Relaxed structures: P4/mmm Ba2Nb5O9(001) on Fm-3m SnTe(100)

5 cells of Ba2Nb5O9(001) on 4 of SnTe(100), with [2-10] along [011]; the film is strained by −3.8% and −3.8% in the plane and +2.8% along its normal. The learned potential PET-MAD placed the film on the substrate, for up to three pairs of terminations. DFT then relaxed up to 6 Å on each side of the interface, with the rest of the substrate held and the rest of the film rigid, and the same atoms of each slab alone.

The interface (10 Ba, 25 Nb, 45 O, 28 Sn and 28 Te atoms), relaxed in r2SCAN+rVV10:
136
Lattice="8.9622 0 0 0 8.9622 0 0 0 46.08" pbc="T T F"
Te 2.231 2.232 6.657
Te 6.712 2.232 6.657
Te 2.231 6.713 6.657
Te 6.712 6.713 6.657
Sn 0 0.02 6.761
Sn 4.481 0.02 6.761
Sn 0 4.501 6.761
Sn 4.481 4.501 6.761
Sn 2.232 2.244 9.679
Sn 6.713 2.244 9.679
Te 4.465 4.472 9.745
Te 8.946 4.472 9.745
Sn 2.232 6.725 9.679
Sn 6.713 6.725 9.679
Te 4.465 8.953 9.745
Te 8.946 8.953 9.745
Sn 0 0 12.979
Sn 4.481 0 12.979
Te 2.24 2.24 12.979
Te 6.722 2.24 12.979
Sn 0 4.481 12.979
Sn 4.481 4.481 12.979
Te 2.24 6.722 12.979
Te 6.722 6.722 12.979
Te 0 0 16.147
Te 4.481 0 16.147
Sn 2.24 2.24 16.147
Sn 6.722 2.24 16.147
Te 0 4.481 16.147
Te 4.481 4.481 16.147
Sn 2.24 6.722 16.147
Sn 6.722 6.722 16.147
Sn 0 0 19.316
Sn 4.481 0 19.316
Te 2.24 2.24 19.316
Te 6.722 2.24 19.316
Sn 0 4.481 19.316
Sn 4.481 4.481 19.316
Te 2.24 6.722 19.316
Te 6.722 6.722 19.316
Sn 6.637 6.681 22.441
Sn 2.182 2.193 22.513
Sn 6.645 2.23 22.503
Te 8.924 4.432 22.527
Sn 2.186 6.692 22.451
Te 8.862 8.942 22.499
Te 4.382 4.456 22.555
Te 4.439 8.917 22.555
Sn 8.821 8.902 25.405
Sn 4.47 4.447 25.522
Sn 8.926 4.52 25.454
Te 6.679 6.562 25.544
Sn 4.324 8.925 25.513
Te 2.068 6.808 25.57
Te 2.163 2.089 25.653
Te 6.575 2.296 25.657
Ba 4.314 2.051 28.79
Ba 0.762 0.256 28.857
Ba 7.864 3.822 28.852
Ba 2.503 5.61 28.853
Ba 6.103 7.439 28.876
O 5.201 4.717 29.039
O 8.792 6.524 29.05
O 3.413 8.339 29.045
O 7.004 1.12 29.063
O 1.604 2.965 29.066
O 5.202 0.254 31.019
O 2.513 1.149 31.006
Nb 6.997 1.146 30.99
O 8.788 2.043 31.013
Nb 1.618 2.941 30.991
O 6.1 2.938 31.002
O 3.412 3.833 31.014
O 0.722 4.735 31.025
Nb 5.199 4.729 30.981
O 6.994 5.627 31
O 4.306 6.524 30.993
Nb 8.788 6.524 30.981
O 1.619 7.423 31.001
Nb 3.413 8.321 30.983
O 7.893 8.314 31.021
O 6.995 1.149 33.039
O 1.618 2.939 33.04
O 5.204 4.734 33.028
O 8.787 6.525 33.034
O 3.408 8.315 33.03
Ba 0.722 0.249 33.1
Ba 4.307 2.043 33.097
Ba 7.891 3.838 33.099
Ba 2.513 5.63 33.098
Ba 6.1 7.42 33.099
O 5.203 0.251 35.13
O 2.514 1.147 35.129
O 8.788 2.044 35.13
O 6.099 2.939 35.129
O 3.41 3.836 35.13
O 0.722 4.732 35.129
O 6.995 5.629 35.13
O 4.306 6.524 35.129
O 1.618 7.421 35.13
O 7.891 8.317 35.129
Nb 6.996 1.147 35.211
Nb 1.619 2.94 35.211
Nb 5.204 4.732 35.211
Nb 8.788 6.525 35.211
Nb 3.411 8.317 35.211
O 0.722 0.25 37.155
O 4.307 2.042 37.155
O 7.892 3.835 37.155
O 2.515 5.627 37.155
O 6.1 7.42 37.155
Nb 5.206 0.252 37.316
Nb 2.518 1.142 37.314
Nb 8.79 2.044 37.316
Nb 6.103 2.934 37.314
Nb 3.413 3.837 37.316
Nb 0.726 4.727 37.314
Nb 6.998 5.629 37.316
Nb 4.311 6.519 37.314
Nb 1.621 7.422 37.316
Nb 7.896 8.312 37.314
Nb 6.998 1.153 39.308
Nb 1.621 2.946 39.308
Nb 5.206 4.738 39.308
Nb 8.79 6.531 39.308
Nb 3.413 8.323 39.308
O 5.202 0.257 39.413
O 2.515 1.151 39.417
O 8.787 2.05 39.413
O 6.1 2.943 39.417
O 3.409 3.842 39.413
O 0.723 4.736 39.417
O 6.994 5.634 39.413
O 4.308 6.528 39.417
O 1.617 7.427 39.413
O 7.893 8.32 39.417

The strained slab of P4/mmm Ba2Nb5O9(001) alone (10 Ba, 25 Nb and 45 O atoms), relaxed in r2SCAN+rVV10:
80
Lattice="8.9622 0 0 0 8.9622 0 0 0 24" pbc="T T F"
Ba 0.716 0.256 6.781
O 6.989 1.151 6.825
Ba 4.301 2.049 6.781
O 1.611 2.944 6.825
Ba 7.886 3.841 6.781
O 5.196 4.736 6.825
Ba 2.509 5.633 6.781
O 8.781 6.528 6.825
Ba 6.093 7.426 6.78
O 3.404 8.321 6.825
O 5.197 0.255 8.799
O 2.508 1.151 8.799
Nb 6.989 1.152 8.814
O 8.781 2.048 8.799
Nb 1.612 2.944 8.814
O 6.093 2.944 8.799
O 3.404 3.84 8.8
O 0.715 4.736 8.799
Nb 5.197 4.737 8.814
O 6.989 5.633 8.799
O 4.3 6.529 8.799
Nb 8.781 6.529 8.814
O 1.612 7.425 8.799
Nb 3.404 8.321 8.814
O 7.885 8.321 8.799
O 6.989 1.151 10.838
O 1.611 2.944 10.838
O 5.196 4.736 10.838
O 8.781 6.529 10.838
O 3.404 8.321 10.838
Ba 0.716 0.255 10.956
Ba 4.301 2.047 10.956
Ba 7.885 3.84 10.956
Ba 2.508 5.632 10.956
Ba 6.093 7.425 10.956
O 5.197 0.255 12.939
O 2.508 1.151 12.938
O 8.781 2.047 12.939
O 6.093 2.943 12.938
O 3.404 3.84 12.939
O 0.715 4.736 12.938
O 6.989 5.632 12.939
O 4.3 6.528 12.938
O 1.612 7.425 12.939
O 7.885 8.32 12.938
Nb 6.99 1.151 13.02
Nb 1.612 2.943 13.02
Nb 5.197 4.736 13.02
Nb 8.782 6.528 13.02
Nb 3.405 8.321 13.02
O 0.716 0.254 14.964
O 4.301 2.046 14.964
O 7.886 3.839 14.964
O 2.509 5.631 14.964
O 6.093 7.423 14.964
Nb 5.199 0.256 15.124
Nb 2.512 1.146 15.123
Nb 8.784 2.048 15.124
Nb 6.097 2.938 15.123
Nb 3.407 3.841 15.124
Nb 0.719 4.731 15.123
Nb 6.992 5.633 15.124
Nb 4.304 6.523 15.123
Nb 1.615 7.425 15.124
Nb 7.889 8.316 15.123
Nb 6.992 1.157 17.116
Nb 1.615 2.949 17.116
Nb 5.199 4.742 17.116
Nb 8.784 6.534 17.116
Nb 3.407 8.327 17.116
O 5.196 0.261 17.221
O 2.509 1.155 17.225
O 8.78 2.053 17.221
O 6.094 2.947 17.225
O 3.403 3.846 17.221
O 0.717 4.739 17.225
O 6.988 5.638 17.221
O 4.301 6.532 17.225
O 1.611 7.431 17.221
O 7.886 8.324 17.225

The interface (10 Ba, 25 Nb, 45 O, 28 Sn and 28 Te atoms), relaxed in r2SCAN+rVV10:
136
Lattice="8.9622 0 0 0 8.9622 0 0 0 46.08" pbc="T T F"
Te 2.231 2.232 6.855
Te 6.712 2.232 6.855
Te 2.231 6.713 6.855
Te 6.712 6.713 6.855
Sn 0 0.02 6.959
Sn 4.481 0.02 6.959
Sn 0 4.501 6.959
Sn 4.481 4.501 6.959
Sn 2.232 2.244 9.877
Sn 6.713 2.244 9.877
Te 4.465 4.472 9.942
Te 8.946 4.472 9.942
Sn 2.232 6.725 9.877
Sn 6.713 6.725 9.877
Te 4.465 8.953 9.942
Te 8.946 8.953 9.942
Sn 0 0 13.176
Sn 4.481 0 13.176
Te 2.24 2.24 13.176
Te 6.722 2.24 13.176
Sn 0 4.481 13.176
Sn 4.481 4.481 13.176
Te 2.24 6.722 13.176
Te 6.722 6.722 13.176
Te 0 0 16.345
Te 4.481 0 16.345
Sn 2.24 2.24 16.345
Sn 6.722 2.24 16.345
Te 0 4.481 16.345
Te 4.481 4.481 16.345
Sn 2.24 6.722 16.345
Sn 6.722 6.722 16.345
Sn 0 0 19.514
Sn 4.481 0 19.514
Te 2.24 2.24 19.514
Te 6.722 2.24 19.514
Sn 0 4.481 19.514
Sn 4.481 4.481 19.514
Te 2.24 6.722 19.514
Te 6.722 6.722 19.514
Te 4.513 4.482 22.695
Sn 2.242 6.652 22.692
Sn 6.732 6.77 22.687
Te 4.457 8.941 22.698
Sn 6.738 2.182 22.754
Sn 2.234 2.277 22.754
Te 8.936 4.464 22.758
Te 0.033 8.958 22.758
Sn 4.471 0.018 25.689
Te 6.677 2.118 25.744
Te 2.297 2.336 25.74
Sn 4.515 4.428 25.686
Sn 0.02 4.504 25.831
Te 2.223 6.575 25.811
Te 6.756 6.84 25.811
Sn 0.01 8.904 25.833
Nb 0.927 0.438 28.769
O 5.429 0.421 28.757
O 2.742 1.293 28.79
O 0.04 2.218 28.761
Nb 4.524 2.218 28.777
O 6.304 3.143 28.794
O 3.617 4.015 28.755
Nb 8.116 4 28.771
O 0.94 4.917 28.777
Nb 2.716 5.834 28.767
O 7.221 5.784 28.811
O 4.521 6.699 28.752
O 1.823 7.615 28.811
Nb 6.326 7.564 28.768
O 8.104 8.479 28.778
Nb 5.418 0.428 30.831
Nb 3.627 4.007 30.83
Nb 4.522 6.699 30.833
Nb 2.736 1.324 30.851
Nb 0.042 2.216 30.85
Nb 6.31 3.112 30.855
Nb 0.939 4.908 30.854
Nb 7.209 5.804 30.869
Nb 1.835 7.593 30.868
Nb 8.106 8.489 30.854
O 7.211 1.321 30.976
O 1.833 3.114 30.975
O 5.416 4.907 30.982
O 0.041 6.699 30.991
O 3.628 8.491 30.982
Nb 4.522 2.217 32.945
Nb 2.732 5.8 32.948
Nb 6.312 7.596 32.949
Nb 0.938 0.426 32.95
O 5.417 0.426 33.021
O 2.73 1.321 33.033
O 0.042 2.217 33.025
O 6.314 3.112 33.035
O 3.628 4.008 33.02
Nb 8.106 4.008 32.95
O 0.939 4.903 33.029
O 7.21 5.803 33.042
O 4.522 6.698 33.02
O 1.835 7.594 33.042
O 8.106 8.493 33.03
Ba 7.213 1.322 35.009
Ba 1.836 3.114 35.009
Ba 5.421 4.907 35.009
Ba 0.043 6.699 35.009
Ba 3.628 8.492 35.009
O 0.934 0.423 35.146
O 4.519 2.215 35.146
O 8.104 4.008 35.146
O 2.727 5.8 35.146
O 6.312 7.593 35.146
Nb 0.937 0.424 37.158
O 5.418 0.423 37.181
O 2.728 1.321 37.182
O 0.041 2.216 37.181
Nb 4.522 2.216 37.158
O 6.313 3.113 37.182
O 3.626 4.008 37.181
Nb 8.107 4.009 37.158
O 0.936 4.906 37.182
Nb 2.73 5.801 37.158
O 7.211 5.801 37.181
O 4.52 6.698 37.182
O 1.833 7.593 37.181
Nb 6.315 7.593 37.158
O 8.105 8.491 37.182
O 0.934 0.42 39.197
Ba 7.215 1.322 39.158
O 4.519 2.212 39.197
Ba 1.838 3.115 39.158
O 8.104 4.005 39.197
Ba 5.423 4.907 39.158
O 2.727 5.797 39.197
Ba 0.046 6.7 39.158
O 6.311 7.59 39.197
Ba 3.631 8.492 39.158

The strained slab of P4/mmm Ba2Nb5O9(001) alone (10 Ba, 25 Nb and 45 O atoms), relaxed in r2SCAN+rVV10:
80
Lattice="8.9622 0 0 0 8.9622 0 0 0 24" pbc="T T F"
O 5.419 0.419 6.797
O 2.73 1.316 6.797
O 0.042 2.212 6.797
O 6.316 3.107 6.797
O 3.625 4.003 6.797
O 0.938 4.9 6.797
O 7.212 5.796 6.797
O 4.522 6.694 6.797
O 1.835 7.589 6.797
O 8.108 8.485 6.797
Nb 0.938 0.419 6.883
Nb 4.523 2.211 6.883
Nb 8.108 4.004 6.884
Nb 2.731 5.796 6.883
Nb 6.316 7.588 6.883
Nb 5.42 0.417 8.876
Nb 2.731 1.315 8.876
Nb 0.042 2.21 8.876
Nb 6.315 3.107 8.877
Nb 3.627 4.002 8.876
Nb 0.939 4.9 8.876
Nb 7.212 5.795 8.876
Nb 4.523 6.692 8.876
Nb 1.835 7.588 8.876
Nb 8.109 8.485 8.876
O 7.211 1.315 9.021
O 1.834 3.107 9.02
O 5.419 4.9 9.021
O 0.042 6.692 9.021
O 3.627 8.485 9.02
Nb 0.937 0.418 10.99
Nb 4.522 2.211 10.99
Nb 8.107 4.003 10.99
Nb 2.73 5.796 10.99
Nb 6.314 7.588 10.99
O 5.419 0.419 11.054
O 2.73 1.315 11.053
O 0.042 2.211 11.054
O 6.315 3.107 11.054
O 3.626 4.003 11.054
O 0.937 4.899 11.053
O 7.211 5.796 11.054
O 4.522 6.692 11.054
O 1.834 7.588 11.054
O 8.107 8.484 11.054
Ba 7.214 1.315 13.033
Ba 1.836 3.108 13.033
Ba 5.421 4.9 13.033
Ba 0.044 6.693 13.033
Ba 3.629 8.485 13.033
O 0.935 0.416 13.169
O 4.52 2.209 13.169
O 8.105 4.001 13.169
O 2.727 5.793 13.169
O 6.312 7.586 13.169
Nb 0.938 0.417 15.182
O 5.419 0.416 15.205
O 2.728 1.314 15.206
O 0.041 2.209 15.205
Nb 4.522 2.209 15.182
O 6.313 3.106 15.206
O 3.626 4.001 15.205
Nb 8.107 4.002 15.182
O 0.936 4.899 15.206
Nb 2.73 5.794 15.182
O 7.211 5.794 15.205
O 4.521 6.691 15.206
O 1.834 7.586 15.205
Nb 6.315 7.587 15.182
O 8.106 8.484 15.206
O 0.935 0.413 17.221
Ba 7.216 1.315 17.182
O 4.519 2.206 17.221
Ba 1.838 3.108 17.182
O 8.104 3.998 17.221
Ba 5.423 4.9 17.182
O 2.727 5.79 17.221
Ba 0.046 6.693 17.182
O 6.312 7.583 17.221
Ba 3.631 8.485 17.182
